Relaxed structures from a DFT study of these cases:
- a 2-atom Sb cluster on α-cristobalite SiO2(101) with 4.9 single silanols per nm²
- a single Sb adatom on α-cristobalite SiO2(101) with 4.9 single silanols per nm²
- a 3-atom Sb cluster on α-cristobalite SiO2(101) with 4.9 single silanols per nm²
- a 4-atom Sb cluster on α-cristobalite SiO2(101) with 4.9 single silanols per nm²
- a 5-atom Sb cluster on α-cristobalite SiO2(101) with 4.9 single silanols per nm²
- a 6-atom Sb cluster on α-cristobalite SiO2(101) with 4.9 single silanols per nm²

They can include metastable forms and reference structures, such as a clean host or a free molecule. Learned potentials proposed many of the starting structures, and made any amorphous part.

A slab (H16O64Sb2Si32), relaxed in r2SCAN+rVV10 with the first 40 atoms held:
114
Lattice="12.8567 0 0 -2.0524 12.6918 0 0 0 26.8" pbc="T T F"
H 7.08 2.814 2
H 3.353 5.987 2
H -0.375 9.16 2
H 8.755 12.333 2
H 1.73 0.184 2.474
H 10.859 3.357 2.474
H 7.132 6.53 2.474
H 3.405 9.703 2.474
O 5.86 1.102 3.332
O 2.133 4.275 3.332
O 11.262 7.448 3.332
O 7.535 10.621 3.332
Si 6.589 2.542 3.355
Si 2.862 5.715 3.355
Si -0.866 8.888 3.355
Si 8.264 12.061 3.355
Si 2.254 0.294 3.843
O 9.267 0.518 3.774
Si 11.383 3.467 3.843
O 5.539 3.691 3.774
Si 7.656 6.64 3.843
O 1.812 6.864 3.774
Si 3.929 9.813 3.843
O 10.941 10.037 3.774
O 0 2.816 3.898
O 9.129 5.989 3.898
O 5.402 9.162 3.898
O 1.675 12.335 3.898
Si 5.232 0.017 4.345
O 2.383 1.84 4.29
Si 1.505 3.19 4.345
O 11.512 5.013 4.29
Si 10.634 6.363 4.345
O 7.785 8.186 4.29
Si 6.907 9.536 4.345
O 4.058 11.359 4.29
O 7.806 2.578 4.414
O 4.078 5.75 4.414
O 0.351 8.923 4.414
O 9.48 12.096 4.414
Si 9.105 1.718 4.852
O 10.407 2.675 4.865
Si 5.378 4.892 4.852
O 6.679 5.849 4.865
Si 1.652 8.066 4.851
O 2.953 9.023 4.864
Si 10.78 11.237 4.852
O -0.775 12.194 4.864
O 5.258 0.665 5.821
O 1.499 3.828 5.831
O 10.65 7.011 5.821
O 6.923 10.181 5.824
O 8.91 1.135 6.345
O 5.192 4.31 6.348
O 10.595 10.646 6.344
O 1.476 7.489 6.351
O 1.723 11.723 7.24
Si 4.576 0.438 7.26
O 0.057 2.214 7.317
Si 0.849 3.625 7.293
O 9.192 5.366 7.255
Si 9.977 6.781 7.265
O 5.472 8.539 7.264
Si 6.256 9.956 7.271
O 3.569 1.657 7.582
O -0.142 4.854 7.637
O 8.964 7.996 7.594
O 5.243 11.169 7.604
Si 9.399 1.355 7.875
Si 5.681 4.529 7.877
Si 1.959 7.732 7.878
Si 11.076 10.879 7.875
O 10.86 0.721 8.115
O 7.149 3.914 8.126
O -0.312 10.261 8.132
O 9.534 2.925 8.225
O 5.8 6.099 8.235
O 3.419 7.104 8.151
O 2.09 9.303 8.221
O -1.655 12.449 8.212
O 5.731 0.453 8.395
Si 12.398 1.116 8.401
O 2.036 3.651 8.397
Si 8.695 4.294 8.374
O 11.137 6.811 8.39
Si 4.971 7.475 8.385
O 7.418 9.981 8.398
Si 1.23 10.662 8.368
Si 3.349 2.771 8.739
Si 8.744 9.12 8.743
Si 5.01 12.297 8.747
O 8.334 0.599 8.833
O 4.63 3.755 8.836
Si -0.379 5.992 8.771
O 0.898 6.985 8.845
O 10.02 10.108 8.832
O 1.457 11.322 9.84
O 12.559 1.695 9.904
O 8.917 4.941 9.852
O 5.205 8.115 9.865
H 0.598 1.808 10.242
O 3.008 2.054 10.16
H 9.8 4.84 10.23
O -0.72 5.347 10.219
H 6.117 8.091 10.186
O 8.388 8.409 10.165
H 2.357 11.265 10.188
O 4.656 11.595 10.174
H 3.417 1.204 10.35
H 8.87 7.609 10.401
H 5.157 10.816 10.432
H 0.008 5.073 10.793
Sb 2.945 5.507 11.65
Sb 1.342 5.011 13.481

A slab (H16O64Sb2Si32), relaxed in r2SCAN+rVV10 with the first 40 atoms held:
114
Lattice="12.8567 0 0 -2.0524 12.6918 0 0 0 26.8" pbc="T T F"
H 7.08 2.814 2
H 3.353 5.987 2
H -0.375 9.16 2
H 8.755 12.333 2
H 1.73 0.184 2.474
H 10.859 3.357 2.474
H 7.132 6.53 2.474
H 3.405 9.703 2.474
O 5.86 1.102 3.332
O 2.133 4.275 3.332
O 11.262 7.448 3.332
O 7.535 10.621 3.332
Si 6.589 2.542 3.355
Si 2.862 5.715 3.355
Si -0.866 8.888 3.355
Si 8.264 12.061 3.355
Si 2.254 0.294 3.843
O 9.267 0.518 3.774
Si 11.383 3.467 3.843
O 5.539 3.691 3.774
Si 7.656 6.64 3.843
O 1.812 6.864 3.774
Si 3.929 9.813 3.843
O 10.941 10.037 3.774
O 0 2.816 3.898
O 9.129 5.989 3.898
O 5.402 9.162 3.898
O 1.675 12.335 3.898
Si 5.232 0.017 4.345
O 2.383 1.84 4.29
Si 1.505 3.19 4.345
O 11.512 5.013 4.29
Si 10.634 6.363 4.345
O 7.785 8.186 4.29
Si 6.907 9.536 4.345
O 4.058 11.359 4.29
O 7.806 2.578 4.414
O 4.078 5.75 4.414
O 0.351 8.923 4.414
O 9.48 12.096 4.414
Si 9.105 1.718 4.852
O 10.407 2.675 4.865
Si 5.379 4.892 4.851
O 6.679 5.85 4.865
Si 1.652 8.066 4.851
O 2.953 9.023 4.864
Si 10.78 11.237 4.852
O -0.776 12.195 4.864
O 5.254 0.665 5.822
O 1.5 3.828 5.83
O 10.65 7.011 5.821
O 6.923 10.181 5.824
O 8.91 1.135 6.345
O 5.194 4.309 6.347
O 1.477 7.486 6.349
O 10.597 10.645 6.344
O 1.72 11.727 7.245
Si 4.574 0.441 7.262
O 0.057 2.217 7.318
Si 0.848 3.627 7.293
O 9.191 5.368 7.255
Si 9.977 6.783 7.264
O 5.468 8.543 7.266
Si 6.255 9.959 7.271
O 3.568 1.66 7.588
O -0.143 4.857 7.634
O 8.964 7.998 7.593
O 5.244 11.173 7.603
Si 9.4 1.356 7.874
Si 5.684 4.532 7.875
Si 1.959 7.732 7.876
Si 11.077 10.879 7.874
O 10.861 0.722 8.115
O 7.15 3.916 8.128
O -0.312 10.26 8.134
O 9.536 2.927 8.222
O 5.802 6.102 8.229
O 3.418 7.103 8.153
O 2.091 9.303 8.214
O -1.654 12.45 8.208
O 5.731 0.457 8.395
Si 12.399 1.116 8.4
O 2.035 3.656 8.396
Si 8.697 4.296 8.374
O 11.136 6.812 8.391
Si 4.97 7.475 8.384
O 7.417 9.982 8.399
Si 1.23 10.661 8.37
Si 3.348 2.779 8.741
Si 8.744 9.122 8.742
Si 5.01 12.301 8.746
O 8.334 0.603 8.834
O 4.632 3.76 8.834
Si -0.379 5.994 8.77
O 0.896 6.988 8.844
O 10.019 10.111 8.832
O 1.458 11.312 9.845
O 12.56 1.692 9.905
O 8.923 4.941 9.852
O 5.204 8.111 9.867
H 0.6 1.8 10.244
O 3.004 2.074 10.167
H 9.807 4.843 10.227
O -0.717 5.345 10.218
H 6.117 8.089 10.187
O 8.389 8.409 10.164
H 2.36 11.26 10.189
O 4.656 11.599 10.173
H 3.437 1.241 10.38
H 8.871 7.61 10.399
H 5.161 10.823 10.435
H 0.015 5.091 10.797
Sb 2.98 5.523 11.647
Sb 1.314 5.467 13.489

A slab (H16O64Sb2Si32), relaxed in PBEsol with the first 40 atoms held:
114
Lattice="12.8567 0 0 -2.0524 12.6918 0 0 0 26.8" pbc="T T F"
H 7.08 2.814 2
H 3.353 5.987 2
H -0.375 9.16 2
H 8.755 12.333 2
H 1.73 0.184 2.474
H 10.859 3.357 2.474
H 7.132 6.53 2.474
H 3.405 9.703 2.474
O 5.86 1.102 3.332
O 2.133 4.275 3.332
O 11.262 7.448 3.332
O 7.535 10.621 3.332
Si 6.589 2.542 3.355
Si 2.862 5.715 3.355
Si -0.866 8.888 3.355
Si 8.264 12.061 3.355
Si 2.254 0.294 3.843
O 9.267 0.518 3.774
Si 11.383 3.467 3.843
O 5.539 3.691 3.774
Si 7.656 6.64 3.843
O 1.812 6.864 3.774
Si 3.929 9.813 3.843
O 10.941 10.037 3.774
O 0 2.816 3.898
O 9.129 5.989 3.898
O 5.402 9.162 3.898
O 1.675 12.335 3.898
Si 5.232 0.017 4.345
O 2.383 1.84 4.29
Si 1.505 3.19 4.345
O 11.512 5.013 4.29
Si 10.634 6.363 4.345
O 7.785 8.186 4.29
Si 6.907 9.536 4.345
O 4.058 11.359 4.29
O 7.806 2.578 4.414
O 4.078 5.75 4.414
O 0.351 8.923 4.414
O 9.48 12.096 4.414
Si 9.107 1.718 4.87
O 10.414 2.675 4.88
Si 5.378 4.891 4.87
O 6.687 5.846 4.881
Si 1.648 8.064 4.863
O 2.961 9.014 4.883
Si 10.785 11.24 4.867
O -0.766 12.197 4.879
O 5.268 0.657 5.832
O 1.547 3.835 5.828
O 10.649 6.989 5.84
O 6.935 10.127 5.856
O 8.919 1.162 6.387
O 5.169 4.348 6.389
O 1.392 7.507 6.365
O 10.615 10.695 6.386
O 0.063 2.15 7.212
O 1.809 11.621 7.241
Si 4.607 0.374 7.277
Si 0.86 3.566 7.263
O 9.181 5.331 7.278
Si 9.985 6.747 7.296
O 5.483 8.483 7.345
Si 6.298 9.891 7.325
O 3.548 1.556 7.612
O -0.168 4.772 7.591
O 8.98 7.97 7.638
O 5.28 11.119 7.63
Si 9.383 1.365 7.937
Si 5.626 4.515 7.944
Si 1.898 7.667 7.9
Si 11.088 10.911 7.931
O 3.365 7.003 8.049
O 10.864 0.764 8.196
O 7.106 3.909 8.175
O -0.295 10.299 8.199
O 9.489 2.929 8.346
O 2.051 9.217 8.35
O -1.65 12.477 8.339
O 5.767 0.428 8.412
Si 12.413 1.163 8.411
O 2.012 3.574 8.408
Si 8.649 4.312 8.437
O 5.718 6.063 8.423
O 11.148 6.749 8.429
Si 4.874 7.45 8.441
Si 1.267 10.635 8.427
O 7.449 9.916 8.466
Si 3.315 2.675 8.768
Si -0.398 5.861 8.777
Si 8.804 9.079 8.825
Si 5.028 12.236 8.783
O 8.347 0.553 8.892
O 4.595 3.669 8.88
O 0.874 6.871 8.883
O 10.035 10.133 8.877
O -0.196 1.925 9.845
O 8.825 5.015 9.903
O 4.984 8.215 9.883
O 1.541 11.367 9.869
H 0.731 1.874 10.167
O 2.938 1.936 10.182
H -0.499 4.138 10.208
O -0.715 5.093 10.186
H 9.747 5.084 10.224
H 2.481 11.349 10.155
O 4.635 11.5 10.194
H 3.237 1.009 10.273
H 8.372 7.473 10.32
O 8.711 8.384 10.286
H 5.008 10.607 10.328
H 4.642 7.707 10.653
Sb 2.314 6.7 12.145
Sb 4.293 5.188 12.195

A slab (H16O64Sb2Si32), relaxed in rev-vdW-DF2 with the first 40 atoms held:
114
Lattice="12.8567 0 0 -2.0524 12.6918 0 0 0 26.8" pbc="T T F"
H 7.08 2.814 2
H 3.353 5.987 2
H -0.375 9.16 2
H 8.755 12.333 2
H 1.73 0.184 2.474
H 10.859 3.357 2.474
H 7.132 6.53 2.474
H 3.405 9.703 2.474
O 5.86 1.102 3.332
O 2.133 4.275 3.332
O 11.262 7.448 3.332
O 7.535 10.621 3.332
Si 6.589 2.542 3.355
Si 2.862 5.715 3.355
Si -0.866 8.888 3.355
Si 8.264 12.061 3.355
Si 2.254 0.294 3.843
O 9.267 0.518 3.774
Si 11.383 3.467 3.843
O 5.539 3.691 3.774
Si 7.656 6.64 3.843
O 1.812 6.864 3.774
Si 3.929 9.813 3.843
O 10.941 10.037 3.774
O 0 2.816 3.898
O 9.129 5.989 3.898
O 5.402 9.162 3.898
O 1.675 12.335 3.898
Si 5.232 0.017 4.345
O 2.383 1.84 4.29
Si 1.505 3.19 4.345
O 11.512 5.013 4.29
Si 10.634 6.363 4.345
O 7.785 8.186 4.29
Si 6.907 9.536 4.345
O 4.058 11.359 4.29
O 7.806 2.578 4.414
O 4.078 5.75 4.414
O 0.351 8.923 4.414
O 9.48 12.096 4.414
Si 9.106 1.716 4.874
O 10.416 2.675 4.891
Si 5.377 4.889 4.873
O 6.688 5.847 4.892
Si 1.647 8.061 4.867
O 2.962 9.015 4.893
Si 10.783 11.236 4.872
O -0.765 12.196 4.889
O 5.265 0.662 5.836
O 1.545 3.842 5.831
O 10.647 7.003 5.839
O 6.939 10.15 5.851
O 8.906 1.14 6.384
O 5.157 4.319 6.382
O 1.391 7.479 6.363
O 10.599 10.665 6.383
O 0.09 2.135 7.225
Si 4.608 0.376 7.287
Si 0.866 3.566 7.272
O 9.213 5.319 7.286
Si 9.992 6.753 7.301
O 5.509 8.474 7.322
Si 6.299 9.901 7.32
O 1.82 11.614 7.254
O 3.539 1.552 7.632
O -0.18 4.759 7.613
O 5.261 11.113 7.642
O 8.964 7.959 7.657
Si 9.41 1.333 7.926
Si 5.658 4.482 7.926
Si 1.932 7.634 7.89
Si -1.748 10.869 7.921
O 3.402 6.957 8.015
O 10.889 0.7 8.141
O 7.138 3.848 8.117
O -0.275 10.225 8.147
O 9.547 2.902 8.329
O 2.107 9.191 8.325
O -1.6 12.44 8.317
O 5.77 0.434 8.427
Si 12.434 1.113 8.397
O 2.024 3.588 8.419
Si 8.674 4.271 8.42
O 5.782 6.039 8.385
O 11.168 6.775 8.427
Si 4.914 7.417 8.406
Si 1.28 10.589 8.413
O 7.453 9.936 8.463
Si 3.326 2.685 8.785
Si -0.39 5.869 8.789
Si 8.798 9.082 8.838
Si 5.034 12.24 8.797
O 8.37 0.543 8.898
O 4.624 3.664 8.885
O 0.908 6.852 8.889
O 10.055 10.11 8.889
O -0.226 1.848 9.856
O 8.79 4.956 9.905
O 5.021 8.168 9.861
O 1.501 11.292 9.882
H 0.676 1.783 10.229
O 2.959 1.967 10.216
O -0.719 5.126 10.213
H 2.419 11.257 10.219
O 4.656 11.52 10.224
H -0.475 4.184 10.279
H 9.689 5.031 10.276
O 8.687 8.4 10.31
H 3.302 1.065 10.354
H 8.28 7.52 10.366
H 5.094 10.671 10.413
H 4.679 7.664 10.629
Sb 4.286 5.11 12.204
Sb 2.305 6.648 12.161

A slab (H16O64Sb2Si32), relaxed in PBEsol with the first 40 atoms held:
114
Lattice="12.8567 0 0 -2.0524 12.6918 0 0 0 26.8" pbc="T T F"
H 7.08 2.814 2
H 3.353 5.987 2
H -0.375 9.16 2
H 8.755 12.333 2
H 1.73 0.184 2.474
H 10.859 3.357 2.474
H 7.132 6.53 2.474
H 3.405 9.703 2.474
O 5.86 1.102 3.332
O 2.133 4.275 3.332
O 11.262 7.448 3.332
O 7.535 10.621 3.332
Si 6.589 2.542 3.355
Si 2.862 5.715 3.355
Si -0.866 8.888 3.355
Si 8.264 12.061 3.355
Si 2.254 0.294 3.843
O 9.267 0.518 3.774
Si 11.383 3.467 3.843
O 5.539 3.691 3.774
Si 7.656 6.64 3.843
O 1.812 6.864 3.774
Si 3.929 9.813 3.843
O 10.941 10.037 3.774
O 0 2.816 3.898
O 9.129 5.989 3.898
O 5.402 9.162 3.898
O 1.675 12.335 3.898
Si 5.232 0.017 4.345
O 2.383 1.84 4.29
Si 1.505 3.19 4.345
O 11.512 5.013 4.29
Si 10.634 6.363 4.345
O 7.785 8.186 4.29
Si 6.907 9.536 4.345
O 4.058 11.359 4.29
O 7.806 2.578 4.414
O 4.078 5.75 4.414
O 0.351 8.923 4.414
O 9.48 12.096 4.414
Si 9.107 1.717 4.87
O 10.413 2.676 4.88
Si 5.382 4.891 4.868
O 6.686 5.851 4.88
Si 1.655 8.065 4.867
O 2.96 9.024 4.879
Si 10.782 11.235 4.867
O -0.77 12.196 4.88
O 5.263 0.668 5.826
O 1.482 3.82 5.845
O 10.65 7.014 5.825
O 6.925 10.184 5.829
O 8.915 1.155 6.383
O 5.199 4.331 6.384
O 1.483 7.513 6.387
O 10.601 10.643 6.369
O 1.689 11.732 7.237
Si 4.559 0.444 7.26
Si 0.826 3.629 7.316
O 9.18 5.356 7.263
Si 9.961 6.781 7.266
O 5.452 8.538 7.268
Si 6.243 9.959 7.274
O 0.015 2.223 7.352
O 3.551 1.677 7.56
O 8.929 7.996 7.575
O 5.218 11.175 7.588
O -0.158 4.873 7.659
Si 9.368 1.368 7.936
Si 5.656 4.553 7.933
Si 1.937 7.764 7.932
Si 11.049 10.882 7.918
O 10.828 0.739 8.223
O 7.128 3.951 8.227
O -0.333 10.286 8.226
O 9.496 2.937 8.316
O 5.766 6.123 8.316
O 3.398 7.144 8.252
O 2.068 9.338 8.29
O -1.694 12.457 8.257
O 5.707 0.47 8.409
O 2.019 3.662 8.423
Si 8.685 4.332 8.438
O 11.117 6.845 8.4
Si 4.959 7.52 8.446
O 7.402 10.003 8.412
Si 1.215 10.71 8.42
Si 12.378 1.138 8.472
Si 3.325 2.757 8.754
Si -0.408 6.008 8.802
Si 8.71 9.1 8.752
Si 4.972 12.278 8.76
O 8.294 0.589 8.881
O 4.603 3.755 8.883
O 0.869 7.009 8.897
O 9.994 10.086 8.871
O 8.956 5.041 9.89
O 5.25 8.216 9.901
O 1.495 11.427 9.868
O -0.252 1.71 9.976
H 2.437 11.4 10.149
H 3.281 1.059 10.238
O 2.973 1.983 10.153
H 9.884 4.995 10.206
O -0.811 5.37 10.247
H 6.199 8.21 10.162
O 8.315 8.339 10.151
O 4.576 11.523 10.161
H 0.679 1.831 10.25
H 8.677 7.441 10.278
H 4.937 10.626 10.295
H -0.112 5.109 10.888
Sb 2.589 5.104 11.88
Sb 0.875 4.618 13.62

A slab (H16O64Sb2Si32), relaxed in rev-vdW-DF2 with the first 40 atoms held:
114
Lattice="12.8567 0 0 -2.0524 12.6918 0 0 0 26.8" pbc="T T F"
H 7.08 2.814 2
H 3.353 5.987 2
H -0.375 9.16 2
H 8.755 12.333 2
H 1.73 0.184 2.474
H 10.859 3.357 2.474
H 7.132 6.53 2.474
H 3.405 9.703 2.474
O 5.86 1.102 3.332
O 2.133 4.275 3.332
O 11.262 7.448 3.332
O 7.535 10.621 3.332
Si 6.589 2.542 3.355
Si 2.862 5.715 3.355
Si -0.866 8.888 3.355
Si 8.264 12.061 3.355
Si 2.254 0.294 3.843
O 9.267 0.518 3.774
Si 11.383 3.467 3.843
O 5.539 3.691 3.774
Si 7.656 6.64 3.843
O 1.812 6.864 3.774
Si 3.929 9.813 3.843
O 10.941 10.037 3.774
O 0 2.816 3.898
O 9.129 5.989 3.898
O 5.402 9.162 3.898
O 1.675 12.335 3.898
Si 5.232 0.017 4.345
O 2.383 1.84 4.29
Si 1.505 3.19 4.345
O 11.512 5.013 4.29
Si 10.634 6.363 4.345
O 7.785 8.186 4.29
Si 6.907 9.536 4.345
O 4.058 11.359 4.29
O 7.806 2.578 4.414
O 4.078 5.75 4.414
O 0.351 8.923 4.414
O 9.48 12.096 4.414
Si 9.106 1.714 4.872
O 10.415 2.675 4.891
Si 5.38 4.888 4.872
O 6.687 5.85 4.891
Si 1.653 8.062 4.87
O 2.961 9.023 4.89
Si 10.781 11.233 4.872
O -0.768 12.195 4.89
O 5.26 0.672 5.831
O 1.497 3.834 5.842
O 10.651 7.016 5.831
O 6.926 10.188 5.834
O 8.9 1.126 6.374
O 5.183 4.302 6.377
O 1.467 7.482 6.38
O 10.587 10.633 6.371
Si 4.573 0.436 7.276
O 0.062 2.194 7.337
Si 0.843 3.622 7.313
O 9.2 5.343 7.276
Si 9.973 6.776 7.281
O 5.481 8.517 7.281
Si 6.253 9.953 7.287
O 1.731 11.703 7.257
O 3.543 1.651 7.596
O 8.935 7.986 7.608
O 5.216 11.159 7.619
O -0.17 4.846 7.66
Si 9.406 1.332 7.913
Si 5.687 4.508 7.917
Si 1.968 7.712 7.916
Si 11.084 10.854 7.911
O 10.87 0.674 8.142
O 7.158 3.869 8.157
O 3.431 7.06 8.178
O -0.3 10.215 8.16
O 9.566 2.905 8.283
O 5.834 6.081 8.292
O 2.126 9.287 8.277
O -1.621 12.43 8.262
O 5.729 0.475 8.424
Si 12.41 1.097 8.441
O 2.033 3.671 8.428
Si 8.707 4.277 8.417
O 11.133 6.833 8.421
Si 4.984 7.459 8.425
O 7.416 10.002 8.428
Si 1.243 10.646 8.408
Si 3.334 2.758 8.776
Si -0.393 5.985 8.812
Si 8.731 9.106 8.778
Si 4.995 12.284 8.783
O 8.34 0.574 8.887
O 4.633 3.735 8.891
O 0.905 6.967 8.899
O 10.027 10.082 8.883
O 8.92 4.945 9.9
O 5.208 8.121 9.91
O 1.459 11.329 9.885
O 12.563 1.687 9.953
O 2.968 2.023 10.196
H 6.134 8.102 10.229
O 8.348 8.379 10.2
H 2.374 11.284 10.227
O 4.611 11.566 10.209
H 0.616 1.791 10.289
H 9.817 4.853 10.276
O -0.761 5.338 10.267
H 3.339 1.137 10.354
H 8.795 7.54 10.409
H 5.073 10.741 10.438
H -0.036 5.057 10.861
Sb 2.896 5.491 11.786
Sb 1.246 4.979 13.602

A slab (H16O64Sb3Si32, net moment 1 μB), relaxed in r2SCAN+rVV10 with the first 40 atoms held:
115
Lattice="12.8567 0 0 -2.0524 12.6918 0 0 0 26.8" pbc="T T F"
H 7.08 2.814 2
H 3.353 5.987 2
H -0.375 9.16 2
H 8.755 12.333 2
H 1.73 0.184 2.474
H 10.859 3.357 2.474
H 7.132 6.53 2.474
H 3.405 9.703 2.474
O 5.86 1.102 3.332
O 2.133 4.275 3.332
O 11.262 7.448 3.332
O 7.535 10.621 3.332
Si 6.589 2.542 3.355
Si 2.862 5.715 3.355
Si -0.866 8.888 3.355
Si 8.264 12.061 3.355
Si 2.254 0.294 3.843
O 9.267 0.518 3.774
Si 11.383 3.467 3.843
O 5.539 3.691 3.774
Si 7.656 6.64 3.843
O 1.812 6.864 3.774
Si 3.929 9.813 3.843
O 10.941 10.037 3.774
O 0 2.816 3.898
O 9.129 5.989 3.898
O 5.402 9.162 3.898
O 1.675 12.335 3.898
Si 5.232 0.017 4.345
O 2.383 1.84 4.29
Si 1.505 3.19 4.345
O 11.512 5.013 4.29
Si 10.634 6.363 4.345
O 7.785 8.186 4.29
Si 6.907 9.536 4.345
O 4.058 11.359 4.29
O 7.806 2.578 4.414
O 4.078 5.75 4.414
O 0.351 8.923 4.414
O 9.48 12.096 4.414
Si 1.646 8.065 4.85
Si 9.104 1.719 4.855
O 10.408 2.673 4.865
Si 5.377 4.893 4.854
O 6.681 5.847 4.866
O 2.955 9.014 4.867
Si 10.781 11.239 4.852
O -0.773 12.195 4.864
O 5.275 0.656 5.823
O 1.539 3.823 5.829
O 10.648 6.999 5.827
O 6.938 10.149 5.838
O 1.401 7.499 6.342
O 8.907 1.151 6.356
O 5.175 4.333 6.357
O 10.6 10.672 6.353
O 0.065 2.151 7.217
O 1.804 11.627 7.211
Si 4.611 0.369 7.259
Si 0.867 3.557 7.266
O 9.21 5.327 7.252
Si 9.993 6.748 7.277
O 5.494 8.492 7.282
Si 6.298 9.901 7.296
O 3.559 1.549 7.594
O -0.142 4.764 7.617
O 8.978 7.95 7.633
O 5.28 11.114 7.623
Si 9.389 1.35 7.891
Si 5.649 4.509 7.896
Si 1.919 7.667 7.864
Si 11.087 10.881 7.884
O 3.387 7.014 8
O 10.862 0.732 8.113
O 7.127 3.908 8.115
O -0.294 10.268 8.113
O 9.506 2.913 8.284
O 5.74 6.063 8.339
O 2.067 9.221 8.288
O -1.648 12.447 8.27
O 5.76 0.399 8.396
Si 12.404 1.119 8.361
O 2.02 3.532 8.405
Si 8.669 4.29 8.382
O 11.166 6.753 8.39
Si 4.901 7.446 8.364
O 7.453 9.91 8.424
Si 1.256 10.615 8.361
Si 3.349 2.674 8.739
O 8.347 0.561 8.844
O 4.611 3.678 8.822
Si -0.38 5.889 8.76
O 0.894 6.885 8.841
Si 8.798 9.076 8.794
O 10.041 10.11 8.834
Si 5.036 12.24 8.761
O -0.252 1.826 9.82
O 8.832 4.979 9.849
O 5.033 8.204 9.8
O 1.48 11.341 9.809
H 3.314 0.983 10.201
H 0.625 1.734 10.211
O 3.067 1.917 10.164
H 9.729 5.027 10.206
O -0.713 5.172 10.182
H 2.375 11.272 10.171
O 4.691 11.525 10.183
H -0.388 4.274 10.312
H 8.386 7.481 10.3
O 8.686 8.394 10.253
H 5.112 10.675 10.357
H 4.842 7.664 10.582
Sb 2.861 5.79 11.78
Sb 5.688 5.265 12.103
Sb 3.821 3.493 12.854

A slab (H16O64Sb3Si32, net moment 1 μB), relaxed in r2SCAN+rVV10 with the first 40 atoms held:
115
Lattice="12.8567 0 0 -2.0524 12.6918 0 0 0 26.8" pbc="T T F"
H 7.08 2.814 2
H 3.353 5.987 2
H -0.375 9.16 2
H 8.755 12.333 2
H 1.73 0.184 2.474
H 10.859 3.357 2.474
H 7.132 6.53 2.474
H 3.405 9.703 2.474
O 5.86 1.102 3.332
O 2.133 4.275 3.332
O 11.262 7.448 3.332
O 7.535 10.621 3.332
Si 6.589 2.542 3.355
Si 2.862 5.715 3.355
Si -0.866 8.888 3.355
Si 8.264 12.061 3.355
Si 2.254 0.294 3.843
O 9.267 0.518 3.774
Si 11.383 3.467 3.843
O 5.539 3.691 3.774
Si 7.656 6.64 3.843
O 1.812 6.864 3.774
Si 3.929 9.813 3.843
O 10.941 10.037 3.774
O 0 2.816 3.898
O 9.129 5.989 3.898
O 5.402 9.162 3.898
O 1.675 12.335 3.898
Si 5.232 0.017 4.345
O 2.383 1.84 4.29
Si 1.505 3.19 4.345
O 11.512 5.013 4.29
Si 10.634 6.363 4.345
O 7.785 8.186 4.29
Si 6.907 9.536 4.345
O 4.058 11.359 4.29
O 7.806 2.578 4.414
O 4.078 5.75 4.414
O 0.351 8.923 4.414
O 9.48 12.096 4.414
Si 9.101 1.72 4.85
Si 5.375 4.894 4.847
O 10.41 2.668 4.868
O 6.683 5.843 4.866
Si 1.652 8.066 4.853
O 2.954 9.022 4.863
Si 10.777 11.238 4.856
O -0.774 12.191 4.865
O 5.258 0.644 5.833
O 1.536 3.798 5.84
O 10.676 6.977 5.837
O 6.962 10.181 5.819
O 8.862 1.157 6.345
O 5.144 4.329 6.339
O 1.474 7.496 6.352
O 10.567 10.682 6.359
O 5.546 8.445 7.18
Si 6.3 9.875 7.25
O 1.751 11.66 7.234
Si 4.602 0.375 7.281
O 0.122 2.128 7.296
Si 0.913 3.545 7.306
O 9.286 5.281 7.278
Si 10.058 6.706 7.301
O 9.016 7.895 7.639
O 5.243 11.046 7.594
O 3.602 1.583 7.651
O -0.101 4.749 7.655
Si 5.691 4.505 7.85
Si 9.371 1.302 7.871
Si 1.973 7.697 7.882
Si 11.057 10.848 7.895
O 10.846 0.663 8.007
O 7.157 3.846 7.97
O 3.454 7.091 8.094
O -0.323 10.229 8.079
O 9.49 2.844 8.343
O 5.836 6.06 8.271
Si 5.004 7.441 8.339
O 2.08 9.263 8.273
O -1.7 12.401 8.34
O 5.769 0.338 8.405
Si 12.362 1.086 8.365
O 2.079 3.542 8.423
Si 8.675 4.243 8.358
O 11.223 6.732 8.418
O 7.449 9.892 8.386
Si 1.212 10.621 8.363
Si 5.037 12.166 8.741
O 8.357 0.473 8.824
Si 3.422 2.718 8.8
O 4.673 3.74 8.838
Si -0.305 5.882 8.802
O 0.944 6.912 8.838
Si 8.767 9.031 8.764
O 10.029 10.038 8.847
O 12.477 1.838 9.81
O 8.798 5.002 9.793
O 5.222 8.178 9.784
O 1.338 11.309 9.833
H 6.116 8.111 10.148
O 8.409 8.329 10.189
H 4.957 10.457 10.18
H 2.223 11.378 10.208
O 4.776 11.408 10.168
O 3.341 2.06 10.276
H -0.35 4.25 10.312
O -0.497 5.199 10.253
H 2.868 1.227 10.366
H 8.818 7.473 10.365
H 11.947 1.491 10.536
H 8.708 4.449 10.582
Sb 6.643 2.572 11.686
Sb 9.43 2.057 12.216
Sb 7.49 0.259 12.777
